Relaxed structures from a DFT study of these cases:
- MoO2Cl2 adsorbed on a full inhibitor layer of butylphosphonic acid (bound by BuPO3H2 → PC4H10O3* + ½ H2; 5.7 per nm²) on bare Ru(0001)
- the reaction MoO2Cl2 → MoO2Cl* + Cl* at a full inhibitor layer of butylphosphonic acid (bound by BuPO3H2 → PC4H10O3* + ½ H2; 5.7 per nm²) on bare Ru(0001)
- the reaction [C4H10O3P]H* + MoO2Cl2 → [C4H10O3P]MoOCl2(OH)* at a full inhibitor layer of butylphosphonic acid (bound by BuPO3H2 → PC4H10O3* + ½ H2; 5.7 per nm²) on bare Ru(0001)
- the reaction MoO2Cl2 → MoOCl2* + O* at a full inhibitor layer of butylphosphonic acid (bound by BuPO3H2 → PC4H10O3* + ½ H2; 5.7 per nm²) on bare Ru(0001)
- MoO2Cl2 adsorbed on a full inhibitor layer of butylphosphonic acid (bound by BuPO3H2 → PC4H10O3* + ½ H2; 5.7 per nm²), less one molecule per cell, on bare Ru(0001)
- the reaction MoO2Cl2 → MoO2Cl* + Cl* at a full inhibitor layer of butylphosphonic acid (bound by BuPO3H2 → PC4H10O3* + ½ H2; 5.7 per nm²), less one molecule per cell, on bare Ru(0001)

They can include metastable forms and reference structures, such as a clean host or a free molecule. Learned potentials proposed many of the starting structures, and made any amorphous part.

A slab (C36Cl2H90MoO29P9Ru100, net moment 0.7 μB), relaxed in r2SCAN+rVV10 with the first 50 atoms held:
267
Lattice="13.485 0 0 -6.7425 11.6784 0 0 0 32.5" pbc="T T F"
Ru 0 1.557 6
Ru 2.697 1.557 6
Ru 5.394 1.557 6
Ru 8.091 1.557 6
Ru 10.788 1.557 6
Ru -1.349 3.893 6
Ru 1.348 3.893 6
Ru 4.045 3.893 6
Ru 6.742 3.893 6
Ru 9.439 3.893 6
Ru -2.697 6.229 6
Ru 0 6.229 6
Ru 2.697 6.229 6
Ru 5.394 6.229 6
Ru 8.091 6.229 6
Ru -4.046 8.564 6
Ru -1.349 8.564 6
Ru 1.348 8.564 6
Ru 4.045 8.564 6
Ru 6.742 8.564 6
Ru -5.394 10.9 6
Ru -2.697 10.9 6
Ru 0 10.9 6
Ru 2.697 10.9 6
Ru 5.394 10.9 6
Ru 1.348 0.779 8.126
Ru 4.045 0.779 8.126
Ru 6.742 0.779 8.126
Ru 9.439 0.779 8.126
Ru 12.136 0.779 8.126
Ru 0 3.114 8.126
Ru 2.697 3.114 8.126
Ru 5.394 3.114 8.126
Ru 8.091 3.114 8.126
Ru 10.788 3.114 8.126
Ru -1.349 5.45 8.126
Ru 1.348 5.45 8.126
Ru 4.045 5.45 8.126
Ru 6.742 5.45 8.126
Ru 9.439 5.45 8.126
Ru -2.697 7.786 8.126
Ru 0 7.786 8.126
Ru 2.697 7.786 8.126
Ru 5.394 7.786 8.126
Ru 8.091 7.786 8.126
Ru -4.046 10.121 8.126
Ru -1.349 10.121 8.126
Ru 1.348 10.121 8.126
Ru 4.045 10.121 8.126
Ru 6.742 10.121 8.126
Ru 5.391 1.558 10.244
Ru 10.787 1.552 10.245
Ru 4.044 8.557 10.246
Ru 0.002 10.899 10.247
Ru 2.703 10.893 10.246
Ru -0.001 1.558 10.255
Ru 2.698 1.557 10.252
Ru 8.088 1.563 10.254
Ru -1.348 3.889 10.261
Ru 1.345 3.9 10.259
Ru 4.039 3.904 10.256
Ru 6.749 3.896 10.261
Ru 9.431 3.893 10.266
Ru -2.699 6.23 10.266
Ru 0.003 6.229 10.264
Ru 2.692 6.229 10.253
Ru 5.4 6.226 10.264
Ru 8.089 6.231 10.265
Ru -4.046 8.556 10.263
Ru -1.343 8.562 10.262
Ru 1.348 8.56 10.251
Ru 6.746 8.567 10.258
Ru -5.395 10.895 10.262
Ru -2.691 10.895 10.257
Ru 5.397 10.896 10.257
Ru 9.424 0.747 12.265
Ru 1.356 0.778 12.291
Ru 4.052 0.779 12.277
Ru 6.723 0.78 12.276
Ru 12.117 0.783 12.284
Ru 0.003 3.109 12.299
Ru 2.691 3.111 12.28
Ru 5.376 3.12 12.27
Ru 8.081 3.091 12.318
Ru 10.778 3.092 12.285
Ru -1.352 5.448 12.294
Ru 6.747 5.436 12.312
Ru 1.369 5.469 12.313
Ru 4.052 5.5 12.313
Ru 9.435 5.456 12.299
Ru -2.676 7.786 12.298
Ru 0.026 7.777 12.307
Ru 2.705 7.796 12.268
Ru 5.381 7.79 12.26
Ru 8.073 7.793 12.309
Ru -4.034 10.113 12.284
Ru -1.306 10.131 12.292
Ru 1.378 10.104 12.259
Ru 4.038 10.079 12.297
Ru 6.74 10.121 12.313
O 9.204 0.549 14.316
O 11.978 0.698 14.317
O 4.014 0.768 14.372
O 8.025 2.864 14.445
O 2.636 3.115 14.399
O 10.73 3.099 14.363
O 0.111 3.287 14.412
O 5.157 3.251 14.447
O 6.676 5.237 14.429
O 1.455 5.395 14.405
O 9.531 5.393 14.412
O 0.024 7.797 14.43
O 8.078 7.915 14.366
O 4.16 10.006 14.383
O -3.91 10.155 14.419
O 1.488 0.55 14.528
O -1.459 5.232 14.543
O 4.209 5.647 14.477
O -2.493 8.056 14.537
O -1.04 10.124 14.455
O 6.66 10.361 14.501
O 6.706 0.799 14.551
H 4.199 2.969 14.593
H -0.754 4.46 14.563
H -3.193 8.783 14.635
H -5.986 11.407 14.584
H -0.285 11.53 14.756
P 8.14 1.439 14.933
P 1.441 3.949 14.893
P 10.646 4.498 14.931
P 5.25 10.955 14.878
P -3.844 11.6 14.931
P 5.349 4.766 14.983
P -1.06 8.684 14.981
H 5.376 7.237 15.121
H 8.461 5.822 15.534
P 7.482 7.673 15.713
O 5.907 7.744 15.764
O 8.06 6.341 16.291
H 12.295 1.54 16.475
C 8.478 1.337 16.69
H 9.552 1.568 16.705
C 1.374 3.856 16.689
C 10.538 4.386 16.709
H 7.541 9.809 16.684
C 5.099 11.142 16.664
C -3.747 11.535 16.718
C 5.173 4.494 16.765
H 0.507 5.836 16.794
C -1.1 8.701 16.773
H 4.018 11.197 16.831
H 8.407 0.274 16.946
H 0.607 3.1 16.89
H 5.549 3.478 16.919
H 9.531 3.999 16.896
H 4.083 4.431 16.87
H -4.452 8.9 16.89
H 3.3 1.972 17.028
H 2.307 3.429 17.05
H 11.236 3.6 17.021
C 7.943 8.839 16.966
H -3.215 10.614 16.969
H -1.095 10.859 16.965
H -3.296 6.484 17.065
H 2.323 7.711 17.09
H -0.492 7.865 17.125
H -2.131 8.474 17.063
H -4.77 11.387 17.068
H 0.119 0.631 17.182
C 12.513 0.742 17.192
H 5.439 10.227 17.158
H 4.698 1.001 17.391
H 7.688 3.227 17.411
C 1.061 5.15 17.444
H -1.672 5.952 17.45
H 0.435 10.088 17.351
C 3.608 1.027 17.477
C -2.723 5.667 17.506
C -0.647 9.989 17.455
C 7.763 2.185 17.739
H 2.003 5.648 17.7
H 5.363 6.433 17.719
O 1.942 8.394 17.657
C 5.73 5.417 17.85
H 6.814 5.445 17.768
H 6.739 1.828 17.88
H -0.68 4.41 18.424
C 7.551 8.455 18.393
H 6.46 8.456 18.503
H 10.955 1.054 18.625
C 12.042 1.163 18.587
H 7.876 7.432 18.606
H -1.243 2.232 18.719
C 0.269 4.867 18.716
H 2.308 10.661 18.824
H 2.062 1.002 18.937
C 3.157 0.952 18.934
H 9.515 2.58 18.896
C -1.044 9.952 18.926
H 9.261 5.274 18.98
C -3.147 5.487 18.96
H -2.135 9.856 18.985
H 3.978 10.17 19.016
C 8.546 2.095 19.051
H 5.878 0.41 19.177
H 8.768 1.041 19.241
H 1.215 2.99 19.237
C 5.358 4.932 19.242
H 0.024 5.811 19.205
O 3.685 7.398 19.212
P 2.534 8.34 19.151
H -5.62 10.431 19.161
H 5.645 3.883 19.341
H -4.215 9.406 19.251
H -3.337 11.644 19.335
H 3.509 3.02 19.43
H -2.655 4.602 19.381
H 4.272 4.975 19.365
H -3.327 7.59 19.423
H -0.637 9.052 19.391
C -5.301 9.412 19.393
C 2.978 10.057 19.442
C 0.964 3.946 19.701
H 5.806 11.013 19.66
C -0.59 11.173 19.7
C 12.661 0.416 19.757
H 0.242 0.632 19.844
C 3.711 2.033 19.837
C -2.834 6.7 19.819
H -1.762 6.9 19.848
H 0.491 11.176 19.83
H 4.788 1.94 19.961
H 1.881 4.395 20.087
O 1.355 7.988 20.081
H 7.715 3.757 20.168
H 7.108 5.749 20.239
C 7.887 2.688 20.281
C 6.019 5.752 20.34
H 5.685 6.788 20.298
H 6.928 2.212 20.495
H 0.321 3.741 20.557
H 12.196 0.709 20.7
H 3.257 6.573 20.67
H -1.03 11.204 20.697
H 3.26 1.989 20.83
H -3.163 6.562 20.849
C 7.855 9.076 20.837
C 2.94 10.529 20.895
H 3.219 11.589 20.919
H 6.776 9.061 21
H 8.236 8.089 21.105
H 8.523 2.548 21.157
H 5.772 5.36 21.329
H 1.915 10.471 21.268
O 2.813 6.314 21.514
H -5.194 9.802 21.526
H 4.881 9.806 21.476
O -0.053 5.975 21.689
H 3.595 8.694 21.845
C 3.851 9.761 21.844
Mo 1.147 7.105 21.929
Cl 0.001 9.086 22.447
C 3.777 10.302 23.264
H 4.082 11.351 23.299
H 2.758 10.235 23.65
H 4.424 9.74 23.938
Cl 1.687 6.888 24.15

A slab (C32Cl2H80MoO26P8Ru100), relaxed in r2SCAN+rVV10 with the first 50 atoms held:
249
Lattice="13.485 0 0 -6.7425 11.6784 0 0 0 32.5" pbc="T T F"
Ru 0 1.557 6
Ru 2.697 1.557 6
Ru 5.394 1.557 6
Ru 8.091 1.557 6
Ru 10.788 1.557 6
Ru -1.349 3.893 6
Ru 1.348 3.893 6
Ru 4.045 3.893 6
Ru 6.742 3.893 6
Ru 9.439 3.893 6
Ru -2.697 6.229 6
Ru 0 6.229 6
Ru 2.697 6.229 6
Ru 5.394 6.229 6
Ru 8.091 6.229 6
Ru -4.046 8.564 6
Ru -1.349 8.564 6
Ru 1.348 8.564 6
Ru 4.045 8.564 6
Ru 6.742 8.564 6
Ru -5.394 10.9 6
Ru -2.697 10.9 6
Ru 0 10.9 6
Ru 2.697 10.9 6
Ru 5.394 10.9 6
Ru 1.348 0.779 8.126
Ru 4.045 0.779 8.126
Ru 6.742 0.779 8.126
Ru 9.439 0.779 8.126
Ru 12.136 0.779 8.126
Ru 0 3.114 8.126
Ru 2.697 3.114 8.126
Ru 5.394 3.114 8.126
Ru 8.091 3.114 8.126
Ru 10.788 3.114 8.126
Ru -1.349 5.45 8.126
Ru 1.348 5.45 8.126
Ru 4.045 5.45 8.126
Ru 6.742 5.45 8.126
Ru 9.439 5.45 8.126
Ru -2.697 7.786 8.126
Ru 0 7.786 8.126
Ru 2.697 7.786 8.126
Ru 5.394 7.786 8.126
Ru 8.091 7.786 8.126
Ru -4.046 10.121 8.126
Ru -1.349 10.121 8.126
Ru 1.348 10.121 8.126
Ru 4.045 10.121 8.126
Ru 6.742 10.121 8.126
Ru 0.002 1.561 10.244
Ru 2.703 1.561 10.247
Ru 5.402 1.557 10.245
Ru 10.783 1.552 10.237
Ru 8.093 1.564 10.262
Ru -1.346 3.897 10.252
Ru 1.346 3.899 10.259
Ru 4.045 3.899 10.254
Ru 6.757 3.892 10.266
Ru 9.435 3.895 10.257
Ru -2.696 6.226 10.257
Ru -0.006 6.221 10.267
Ru 2.686 6.232 10.272
Ru 5.39 6.228 10.256
Ru 8.085 6.233 10.253
Ru -4.051 8.559 10.255
Ru -1.344 8.569 10.253
Ru 1.35 8.559 10.267
Ru 4.041 8.558 10.261
Ru 6.74 8.565 10.258
Ru -5.394 10.896 10.255
Ru -2.689 10.897 10.252
Ru 0.011 10.902 10.26
Ru 2.704 10.885 10.258
Ru 5.396 10.89 10.254
Ru 9.433 0.739 12.269
Ru 1.364 0.785 12.276
Ru 4.064 0.784 12.265
Ru 6.742 0.787 12.288
Ru 12.133 0.774 12.254
Ru 0.005 3.1 12.297
Ru 2.697 3.114 12.281
Ru 5.392 3.11 12.268
Ru 10.809 3.066 12.285
Ru -1.38 5.44 12.33
Ru 6.723 5.446 12.294
Ru 1.335 5.451 12.319
Ru 4.039 5.465 12.301
Ru 9.393 5.483 12.295
Ru -2.69 7.796 12.278
Ru -0.008 7.78 12.282
Ru 2.707 7.799 12.326
Ru 5.394 7.78 12.26
Ru 8.065 7.802 12.304
Ru -4.036 10.126 12.273
Ru -1.313 10.143 12.291
Ru 1.374 10.108 12.283
Ru 4.063 10.084 12.315
Ru 6.753 10.123 12.305
Ru 8.094 3.096 12.354
O 10.871 2.807 14.245
O 9.297 0.541 14.337
O 12.062 0.722 14.287
O 9.137 5.57 14.254
O 4.062 0.792 14.365
O 0.132 3.06 14.365
O 2.644 3.128 14.402
O 6.613 5.234 14.417
O 1.342 5.307 14.431
O -0.119 7.808 14.351
O 8.071 7.977 14.396
O -3.931 10.205 14.422
O 1.534 0.616 14.522
O 5.175 3.2 14.454
O 4.092 5.486 14.543
O -2.593 8.121 14.464
O 4.323 9.99 14.469
O -1.118 10.167 14.496
O 6.756 10.399 14.541
O 6.777 0.788 14.595
H 4.214 2.907 14.577
O 2.977 7.719 14.592
H -3.283 8.856 14.58
H -5.913 11.469 14.584
O 8.171 2.824 14.73
H 3.401 6.806 14.722
Cl -1.56 5.413 14.784
H -0.255 11.516 14.773
P 1.346 3.826 14.875
Mo 9.941 4.131 14.927
P 5.364 11.024 14.9
P -3.811 11.646 14.916
P 5.317 4.711 14.989
P -1.163 8.711 14.954
P 8.217 1.309 15.052
H 5.358 8.578 15.056
H 1.168 6.45 15.608
O 5.789 7.859 15.583
O 1.536 9.57 15.599
H 7.635 5.772 15.695
P 7.368 7.824 15.693
P 2.228 8.298 15.885
H -0.73 1.614 16.428
O 7.669 6.461 16.403
O 1.393 7.05 16.38
C 1.377 3.808 16.677
C 5.493 4.388 16.749
C -1.311 8.537 16.743
H 7.599 9.943 16.688
C 5.228 11.299 16.677
C -3.716 11.616 16.707
C 8.513 0.974 16.785
H 3.355 2.066 16.837
H 6.533 4.044 16.788
H 4.154 11.436 16.84
H 1.801 11.556 16.821
H 9.547 1.323 16.897
H 4.894 3.493 16.936
H -2.379 8.37 16.919
H -4.477 8.923 16.904
H 1.489 2.761 16.972
H 2.304 4.326 16.957
H -0.101 5.367 16.977
H -0.82 7.591 16.985
C 7.917 8.943 16.968
H 4.149 9.118 17.035
H -3.173 10.713 16.991
H -4.735 11.473 17.062
C 12.755 0.832 17.192
H 5.509 10.396 17.222
H 0.315 0.539 17.33
H -0.682 3.768 17.319
Cl 9.844 4.16 17.278
C 3.351 8.426 17.273
H 4.715 1.107 17.359
C 3.622 1.163 17.389
C 0.191 4.417 17.421
H 3.797 7.443 17.418
H -1.246 10.608 17.373
H 5.499 6.413 17.539
H 0.27 9.772 17.527
C -0.804 9.647 17.656
H 7.526 2.624 17.772
C 7.686 1.556 17.925
C 5.253 5.405 17.863
H 6.704 1.074 17.973
H 4.192 5.401 18.14
H 11.308 1.973 18.286
C 7.47 8.586 18.383
C 12.21 1.393 18.507
H 6.375 8.62 18.451
C 2.617 8.863 18.544
H 2.35 9.923 18.462
H 7.763 7.558 18.614
H 1.675 8.312 18.647
C 3.121 1.262 18.827
H 2.029 1.371 18.809
H 7.164 5.203 18.794
H -0.554 2.116 18.899
C 0.511 4.658 18.891
H 1.325 5.393 18.952
H 9.415 1.838 19.141
H 3.542 3.367 19.122
C 6.116 5.032 19.067
C -1.138 9.328 19.109
C 8.439 1.356 19.24
H 6.022 3.959 19.242
H -1.118 6.05 19.198
H -2.21 9.109 19.194
H -5.674 10.566 19.152
H 3.315 0.313 19.34
H 0.899 3.739 19.35
H -4.315 9.484 19.332
H 4.384 11.341 19.254
H 8.641 0.287 19.374
H -0.625 8.402 19.396
C -5.407 9.535 19.408
C 11.901 0.36 19.581
C 3.737 2.408 19.609
H 4.819 2.287 19.683
H -1.496 4.404 19.67
C -0.702 5.154 19.666
H 4.44 9.093 19.664
C 3.453 8.634 19.795
H -1.273 11.374 19.797
H 6.041 11.453 19.847
H 3.631 7.56 19.902
H 0.31 10.642 20.035
C -0.763 10.446 20.065
H 5.854 6.857 20.215
C 5.765 5.777 20.344
H 7.637 2.996 20.402
H 11.537 0.842 20.492
C 7.741 1.912 20.471
H 6.745 1.484 20.602
H 3.338 2.465 20.623
H -0.452 5.396 20.702
H 4.739 5.562 20.653
C 7.649 9.226 20.834
H 6.563 9.291 20.942
H 2.67 10.263 20.994
H 7.948 8.215 21.12
C 2.796 9.179 21.054
H -1.029 10.205 21.097
H 6.426 5.486 21.163
H 1.806 8.739 21.2
H 8.314 1.692 21.375
H -5.389 9.922 21.546
H 3.391 8.963 21.943

A slab (C32Cl2H80MoO26P8Ru100), relaxed in r2SCAN+rVV10 with the first 50 atoms held:
249
Lattice="13.485 0 0 -6.7425 11.6784 0 0 0 32.5" pbc="T T F"
Ru 0 1.557 6
Ru 2.697 1.557 6
Ru 5.394 1.557 6
Ru 8.091 1.557 6
Ru 10.788 1.557 6
Ru -1.349 3.893 6
Ru 1.348 3.893 6
Ru 4.045 3.893 6
Ru 6.742 3.893 6
Ru 9.439 3.893 6
Ru -2.697 6.229 6
Ru 0 6.229 6
Ru 2.697 6.229 6
Ru 5.394 6.229 6
Ru 8.091 6.229 6
Ru -4.046 8.564 6
Ru -1.349 8.564 6
Ru 1.348 8.564 6
Ru 4.045 8.564 6
Ru 6.742 8.564 6
Ru -5.394 10.9 6
Ru -2.697 10.9 6
Ru 0 10.9 6
Ru 2.697 10.9 6
Ru 5.394 10.9 6
Ru 1.348 0.779 8.126
Ru 4.045 0.779 8.126
Ru 6.742 0.779 8.126
Ru 9.439 0.779 8.126
Ru 12.136 0.779 8.126
Ru 0 3.114 8.126
Ru 2.697 3.114 8.126
Ru 5.394 3.114 8.126
Ru 8.091 3.114 8.126
Ru 10.788 3.114 8.126
Ru -1.349 5.45 8.126
Ru 1.348 5.45 8.126
Ru 4.045 5.45 8.126
Ru 6.742 5.45 8.126
Ru 9.439 5.45 8.126
Ru -2.697 7.786 8.126
Ru 0 7.786 8.126
Ru 2.697 7.786 8.126
Ru 5.394 7.786 8.126
Ru 8.091 7.786 8.126
Ru -4.046 10.121 8.126
Ru -1.349 10.121 8.126
Ru 1.348 10.121 8.126
Ru 4.045 10.121 8.126
Ru 6.742 10.121 8.126
Ru 0.005 1.562 10.244
Ru 5.402 1.554 10.243
Ru 10.782 1.55 10.236
Ru 2.701 1.561 10.251
Ru 8.095 1.564 10.261
Ru -1.343 3.896 10.252
Ru 1.348 3.901 10.261
Ru 4.044 3.896 10.251
Ru 6.76 3.893 10.263
Ru 9.436 3.896 10.255
Ru -2.695 6.228 10.257
Ru -0.006 6.222 10.27
Ru 2.685 6.233 10.273
Ru 5.391 6.229 10.254
Ru 8.085 6.232 10.255
Ru -4.052 8.559 10.255
Ru -1.343 8.569 10.255
Ru 1.35 8.558 10.269
Ru 4.042 8.558 10.26
Ru 6.739 8.561 10.257
Ru -5.394 10.897 10.253
Ru -2.688 10.896 10.253
Ru 0.01 10.902 10.26
Ru 2.704 10.886 10.259
Ru 5.394 10.891 10.251
Ru 12.136 0.776 12.247
Ru 9.433 0.739 12.273
Ru 1.362 0.779 12.289
Ru 4.063 0.782 12.265
Ru 6.745 0.786 12.286
Ru 0.011 3.103 12.303
Ru 2.698 3.117 12.284
Ru 5.396 3.109 12.26
Ru 8.097 3.099 12.347
Ru 10.812 3.065 12.281
Ru -1.379 5.443 12.328
Ru 6.723 5.446 12.298
Ru 1.337 5.456 12.325
Ru 4.039 5.462 12.296
Ru 9.393 5.484 12.294
Ru -2.688 7.801 12.281
Ru -0.008 7.783 12.289
Ru 2.71 7.802 12.329
Ru 5.394 7.779 12.258
Ru 8.063 7.799 12.313
Ru -4.039 10.126 12.273
Ru -1.312 10.144 12.297
Ru 1.373 10.107 12.283
Ru 4.063 10.086 12.313
Ru 6.743 10.113 12.292
O 10.879 2.82 14.242
O 12.074 0.745 14.284
O 9.138 5.576 14.252
O 9.314 0.555 14.354
O 4.054 0.784 14.354
O 0.136 3.08 14.369
O 2.652 3.144 14.394
O 5.214 3.174 14.438
O 6.606 5.213 14.435
O 1.349 5.324 14.443
O -0.111 7.817 14.361
O 8.066 7.971 14.421
O -3.944 10.215 14.411
O 1.513 0.626 14.478
O 4.088 5.475 14.517
O -2.592 8.147 14.455
O 4.312 10.013 14.48
O -1.109 10.177 14.524
O 6.788 0.795 14.563
H 4.307 2.781 14.59
O 2.981 7.734 14.608
H -3.27 8.904 14.567
O 6.727 10.398 14.585
H -6.063 11.201 14.586
O 8.182 2.841 14.716
H 3.383 6.814 14.735
Cl -1.552 5.431 14.767
H -0.25 11.524 14.757
P 2.871 0 14.889
P 1.358 3.837 14.875
Mo 9.956 4.147 14.927
P 5.307 11.07 14.924
P 8.221 1.328 15.042
P 5.298 4.689 14.98
P -1.159 8.717 14.966
H 5.407 8.535 15.063
O 5.812 7.848 15.639
O 1.528 9.59 15.599
H 7.548 5.719 15.687
H 1.192 6.487 15.677
P 7.393 7.778 15.728
P 2.248 8.338 15.903
O 7.659 6.395 16.408
O 1.442 7.085 16.439
H 0.124 1.092 16.604
H 12.043 1.83 16.658
C 1.414 3.82 16.679
C 5.372 4.379 16.747
C -1.348 8.454 16.742
C 5.235 11.363 16.697
C -3.745 11.651 16.693
H 4.884 0.956 16.756
C 8.401 0.997 16.789
H 7.707 9.881 16.777
H 4.804 3.453 16.867
H 6.416 4.107 16.931
H 2.325 4.373 16.941
H -0.14 5.309 16.946
H -0.972 7.438 16.894
H -2.431 8.381 16.889
H 4.165 9.274 16.88
H 1.511 11.589 16.85
H 9.463 1.182 16.985
H 3.523 2.029 16.996
H 1.575 2.781 16.983
H -4.421 8.789 16.981
C 7.973 8.856 17.027
H -3.363 10.666 16.972
H 4.178 11.346 16.974
H 1.991 0.054 17.113
C 12.631 1.013 17.087
C 3.427 8.566 17.234
H 5.713 10.528 17.221
C 3.917 1.043 17.26
Cl 9.984 4.193 17.278
H -0.623 3.703 17.372
C 0.215 4.4 17.429
H 3.947 7.627 17.402
H 6.517 1.764 17.543
H 3.865 5.681 17.573
H 0.308 9.516 17.626
H -1.205 10.386 17.704
C 7.572 1.752 17.822
C 4.894 5.376 17.79
H 5.518 6.272 17.769
C -0.76 9.388 17.792
H 7.911 2.789 17.854
C 7.483 8.461 18.419
H 2.29 10.018 18.369
H 6.388 8.505 18.453
C 2.807 9.067 18.539
C 12.763 1.172 18.599
H 7.759 7.422 18.619
C 4.089 0.942 18.771
H -0.111 2.052 18.815
H 10.859 2.145 18.94
C 0.539 4.728 18.883
H 1.206 5.6 18.898
H 2.049 8.358 18.893
H -0.172 0.314 19.004
H -2.362 11.596 19.027
H 4.924 1.578 19.072
H 7.166 0.185 19.235
H 10.824 0.396 19.182
C 7.749 1.109 19.198
H 4.3 3.846 19.168
C 4.953 4.727 19.169
H -1.35 5.742 19.216
H -0.521 7.814 19.211
C -1.019 8.789 19.175
H 2.006 0.685 19.342
H 8.795 0.81 19.304
C 11.429 1.294 19.321
H 1.103 3.906 19.341
H 5.969 4.356 19.337
H -2.091 8.573 19.278
H 4.613 9.982 19.266
H -5.706 10.398 19.3
H 2.554 2.356 19.351
H -4.328 9.33 19.451
C 8.061 9.36 19.504
C 2.855 1.329 19.571
C 3.869 9.259 19.618
C -0.715 4.999 19.704
H -1.316 4.091 19.802
H 4.406 8.317 19.754
H 3.559 6.078 20.141
C 4.554 5.654 20.306
H 0.515 9.84 20.291
H 11.566 1.428 20.397
C 7.391 2.009 20.372
H 6.341 2.31 20.358
H 7.995 2.921 20.355
H 5.263 6.48 20.401
C -0.554 9.629 20.355
H -1.076 10.586 20.408
H 3.041 1.258 20.645
H -0.475 5.358 20.708
H 2.763 10.665 20.848
C 7.597 8.967 20.898
H 6.508 9.027 20.977
C 3.298 9.717 20.952
H 7.889 7.939 21.13
H 7.573 1.504 21.324
H 4.536 5.125 21.261
H -0.732 9.105 21.297
H 2.595 8.981 21.35
H -5.462 9.617 21.663
H 4.086 9.863 21.695
